Relaxed structures: Fm-3m Al(110) on I-42d AgGaS2(101)

6 cells of Al(110) on 2 of AgGaS2(101), with [1-10] along [010]; the film is strained by +1.9% and −1.1% in the plane and +0.1% along its normal. The learned potential PET-MAD placed the film on the substrate, for up to three pairs of terminations. DFT then relaxed up to 6 Å on each side of the interface, with the rest of the substrate held and the rest of the film rigid, and the same atoms of each slab alone.

The interface (Ag20Al54Ga20S40), relaxed in r2SCAN+rVV10:
134
Lattice="5.7346 0 0 0 11.8003 0 0 0 50.4" pbc="T T F"
S 4.384 3.413 6.917
S 1.516 9.313 6.917
S 1.589 1.16 7.713
S 4.456 7.06 7.713
Ga 5.394 5.062 7.927
Ga 2.527 10.963 7.927
Ga 2.873 2.864 8.482
Ga 0.005 8.764 8.482
S 1.555 4.713 9.043
S 4.422 10.613 9.043
Ag 0.126 0.816 9.752
Ag 2.994 6.716 9.752
S 4.058 2.475 10.422
S 1.191 8.375 10.422
Ag 5.728 4.291 11.015
Ag 2.861 10.191 11.015
S 1.434 0.329 11.869
S 4.301 6.229 11.869
Ga 2.867 2.046 12.306
Ga 0 7.947 12.306
S 1.651 3.87 12.933
S 4.518 9.77 12.933
Ga 2.867 5.693 13.559
Ga 0 11.593 13.559
S 4.301 1.511 13.996
S 1.434 7.411 13.996
Ag 0 3.44 14.812
Ag 2.867 9.34 14.812
S 4.084 5.263 15.439
S 1.216 11.163 15.439
Ag 2.867 1.186 16.065
Ag 0 7.087 16.065
S 1.434 3.115 16.881
S 4.301 9.015 16.881
Ga 2.867 4.833 17.318
Ga 0 10.733 17.318
S 4.518 0.756 17.945
S 1.651 6.657 17.945
Ga 0 2.58 18.571
Ga 2.867 8.48 18.571
S 4.301 4.298 19.008
S 1.434 10.198 19.008
Ag 2.867 0.326 19.824
Ag 0 6.227 19.824
S 1.216 2.15 20.451
S 4.084 8.05 20.451
Ag 2.867 3.973 21.077
Ag 0 9.873 21.077
S 4.301 0.002 21.893
S 1.434 5.902 21.893
Ga 0 1.72 22.33
Ga 2.867 7.62 22.33
S 4.518 3.543 22.956
S 1.651 9.443 22.956
Ga 0 5.367 23.583
Ga 2.867 11.267 23.583
S 1.434 1.184 24.02
S 4.301 7.085 24.02
Ag 2.867 3.113 24.836
Ag 0 9.014 24.836
S 1.216 4.937 25.462
S 4.084 10.837 25.462
Ag 2.939 6.69 26.108
Ag 0.182 0.701 26.211
S 4.355 2.676 26.788
S 1.482 8.626 26.828
Ga 0.007 4.412 27.303
Ga 2.905 10.343 27.352
S 4.54 6.225 27.993
S 1.66 0.26 28.23
Ga 2.887 2.164 28.461
Ga 0.045 8.088 28.505
S 1.52 3.939 28.957
S 4.351 9.758 29
S 4.414 1.88 30.137
Ag 3.186 5.655 30.063
S 1.339 7.689 30.358
Ag 5.283 11.295 30.952
Ag 5.623 4.046 31.059
Ag 2.323 11.508 31.126
Al 1.069 9.33 32.047
Al 1.19 6.033 32.125
Al 3.797 1.853 32.343
Al 1.059 1.8 32.409
Al 4.021 5.785 32.423
Al 3.896 9.596 32.413
Al 2.485 3.818 33.706
Al 5.384 3.768 33.736
Al 5.335 11.667 33.721
Al 2.514 7.727 33.823
Al 5.381 7.714 33.774
Al 2.487 11.635 33.806
Al 1.05 9.72 35.139
Al 1.072 1.82 35.174
Al 3.931 1.821 35.177
Al 1.073 5.724 35.161
Al 3.951 5.724 35.176
Al 3.941 9.713 35.186
Al 2.518 3.785 36.608
Al 5.359 3.785 36.633
Al 2.489 7.725 36.62
Al 5.38 7.717 36.605
Al 2.486 11.653 36.64
Al 5.373 11.659 36.622
Al 1.068 1.82 38.025
Al 3.935 1.82 38.025
Al 1.068 5.753 38.025
Al 3.935 5.753 38.025
Al 1.068 9.687 38.025
Al 3.935 9.687 38.025
Al 2.502 3.785 39.456
Al 5.37 3.785 39.456
Al 2.502 7.718 39.456
Al 5.37 7.718 39.456
Al 2.502 11.652 39.456
Al 5.37 11.652 39.456
Al 1.069 1.818 40.829
Al 3.937 1.818 40.829
Al 1.069 5.752 40.829
Al 3.937 5.752 40.829
Al 1.069 9.685 40.829
Al 3.937 9.685 40.829
Al 2.503 3.785 42.29
Al 5.371 3.785 42.29
Al 2.503 7.718 42.29
Al 5.371 7.718 42.29
Al 2.503 11.652 42.29
Al 5.371 11.652 42.29
Al 1.07 1.815 43.605
Al 3.938 1.815 43.605
Al 1.07 5.749 43.605
Al 3.938 5.749 43.605
Al 1.07 9.682 43.605
Al 3.938 9.682 43.605

The strained slab of Fm-3m Al(110) alone (Al54), relaxed in r2SCAN+rVV10:
54
Lattice="5.7346 0 0 0 11.8003 0 0 0 25.6" pbc="T T F"
Al 1.065 1.83 7.137
Al 3.932 1.83 7.137
Al 1.065 5.764 7.137
Al 3.932 5.764 7.137
Al 1.065 9.697 7.137
Al 3.932 9.697 7.137
Al 2.498 3.797 8.486
Al 5.365 3.797 8.486
Al 2.498 7.73 8.486
Al 5.365 7.73 8.486
Al 2.498 11.664 8.486
Al 5.365 11.664 8.486
Al 1.064 1.83 9.932
Al 3.932 1.83 9.932
Al 1.064 5.764 9.933
Al 3.932 5.764 9.933
Al 1.064 9.697 9.933
Al 3.932 9.697 9.933
Al 2.498 3.797 11.38
Al 5.365 3.797 11.38
Al 2.498 7.731 11.38
Al 5.365 7.731 11.38
Al 2.498 11.664 11.38
Al 5.365 11.664 11.38
Al 1.064 1.831 12.795
Al 3.931 1.831 12.795
Al 1.064 5.764 12.795
Al 3.931 5.764 12.795
Al 1.064 9.698 12.795
Al 3.931 9.698 12.795
Al 2.498 3.796 14.226
Al 5.366 3.796 14.226
Al 2.498 7.729 14.226
Al 5.366 7.729 14.226
Al 2.498 11.663 14.226
Al 5.366 11.663 14.226
Al 1.065 1.829 15.599
Al 3.933 1.829 15.599
Al 1.065 5.763 15.599
Al 3.933 5.763 15.599
Al 1.065 9.696 15.599
Al 3.933 9.696 15.599
Al 2.499 3.796 17.061
Al 5.367 3.796 17.061
Al 2.499 7.729 17.061
Al 5.367 7.729 17.061
Al 2.499 11.663 17.061
Al 5.367 11.663 17.061
Al 1.066 1.826 18.375
Al 3.934 1.826 18.375
Al 1.066 5.76 18.375
Al 3.934 5.76 18.375
Al 1.066 9.693 18.375
Al 3.934 9.693 18.375

The interface (Ag20Al54Ga20S40), relaxed in r2SCAN+rVV10:
134
Lattice="5.7346 0 0 0 11.8003 0 0 0 50.4" pbc="T T F"
S 0.87 5.686 6.814
S 3.737 11.586 6.814
Ag 2.686 4.28 7.274
Ag 5.554 10.181 7.274
Ag 5.454 1.109 8.058
Ag 2.586 7.009 8.058
S 4.417 3.369 8.588
S 1.55 9.27 8.588
Ga 0.081 5.209 8.851
Ga 2.948 11.109 8.851
S 1.679 1.091 9.579
S 4.546 6.991 9.579
Ga 2.863 2.936 10.231
Ga 5.731 8.836 10.231
S 1.426 4.65 10.648
S 4.293 10.55 10.648
Ag 0.019 0.664 11.453
Ag 2.886 6.564 11.453
S 4.084 2.476 12.095
S 1.216 8.376 12.095
Ag 0 4.3 12.722
Ag 2.867 10.2 12.722
S 1.434 0.329 13.538
S 4.301 6.229 13.538
Ga 2.867 2.046 13.975
Ga 0 7.947 13.975
S 1.651 3.87 14.601
S 4.518 9.77 14.601
Ga 2.867 5.693 15.228
Ga 0 11.593 15.228
S 4.301 1.511 15.665
S 1.434 7.411 15.665
Ag 0 3.44 16.481
Ag 2.867 9.34 16.481
S 4.084 5.263 17.107
S 1.216 11.163 17.107
Ag 2.867 1.186 17.734
Ag 0 7.087 17.734
S 1.434 3.115 18.55
S 4.301 9.015 18.55
Ga 2.867 4.833 18.987
Ga 0 10.733 18.987
S 4.518 0.756 19.613
S 1.651 6.657 19.613
Ga 0 2.58 20.24
Ga 2.867 8.48 20.24
S 4.301 4.298 20.676
S 1.434 10.198 20.676
Ag 2.867 0.326 21.493
Ag 0 6.227 21.493
S 1.216 2.15 22.119
S 4.084 8.05 22.119
Ag 2.867 3.973 22.746
Ag 0 9.873 22.746
S 4.301 0.002 23.562
S 1.434 5.902 23.562
Ga 0 1.72 23.999
Ga 2.867 7.62 23.999
S 4.518 3.543 24.625
S 1.651 9.443 24.625
Ga 0 5.367 25.252
Ga 2.867 11.267 25.252
S 1.403 1.146 25.718
S 4.296 7.073 25.695
Ag 2.759 3.155 26.454
Ag 5.662 9.063 26.477
S 4.126 10.945 27.106
S 1.179 4.991 27.158
Ag 3.068 6.603 27.854
Ag 0.332 0.713 28.019
S 4.372 2.604 28.348
S 1.545 8.568 28.377
Ga 2.942 10.261 28.908
Ga 5.658 4.358 28.968
S 4.548 6.213 29.833
S 1.835 0.187 29.971
Ga 3.279 2.097 30.297
Ga 0.474 7.926 30.313
S 4.663 9.805 30.347
S 1.628 3.841 30.404
Al 4.158 6.679 32.298
Al 1.455 10.892 32.323
Al 1.395 6.876 32.439
Al 4.287 10.723 32.426
Al 4.224 2.841 32.526
Al 1.219 2.974 32.495
Al 5.684 0.884 33.736
Al 2.811 8.815 33.716
Al 2.783 0.932 33.808
Al 2.769 4.841 33.812
Al 5.617 4.936 33.792
Al 5.668 8.788 33.772
Al 1.33 2.89 35.293
Al 4.218 2.889 35.278
Al 1.36 6.855 35.252
Al 4.202 6.863 35.254
Al 1.377 10.741 35.251
Al 4.24 10.758 35.265
Al 2.799 0.925 36.685
Al 5.644 0.921 36.687
Al 2.772 4.868 36.681
Al 5.657 4.883 36.683
Al 2.783 8.8 36.69
Al 5.661 8.797 36.684
Al 1.352 2.898 38.083
Al 4.219 2.898 38.083
Al 1.352 6.832 38.083
Al 4.219 6.832 38.083
Al 1.352 10.765 38.083
Al 4.219 10.765 38.083
Al 2.787 0.93 39.514
Al 5.654 0.93 39.514
Al 2.787 4.863 39.514
Al 5.654 4.863 39.514
Al 2.787 8.797 39.514
Al 5.654 8.797 39.514
Al 1.354 2.897 40.887
Al 4.221 2.897 40.887
Al 1.354 6.83 40.887
Al 4.221 6.83 40.887
Al 1.354 10.764 40.887
Al 4.221 10.764 40.887
Al 2.788 0.93 42.349
Al 5.655 0.93 42.349
Al 2.788 4.863 42.349
Al 5.655 4.863 42.349
Al 2.788 8.796 42.349
Al 5.655 8.796 42.349
Al 1.355 2.894 43.663
Al 4.222 2.894 43.663
Al 1.355 6.827 43.663
Al 4.222 6.827 43.663
Al 1.355 10.761 43.663
Al 4.222 10.761 43.663
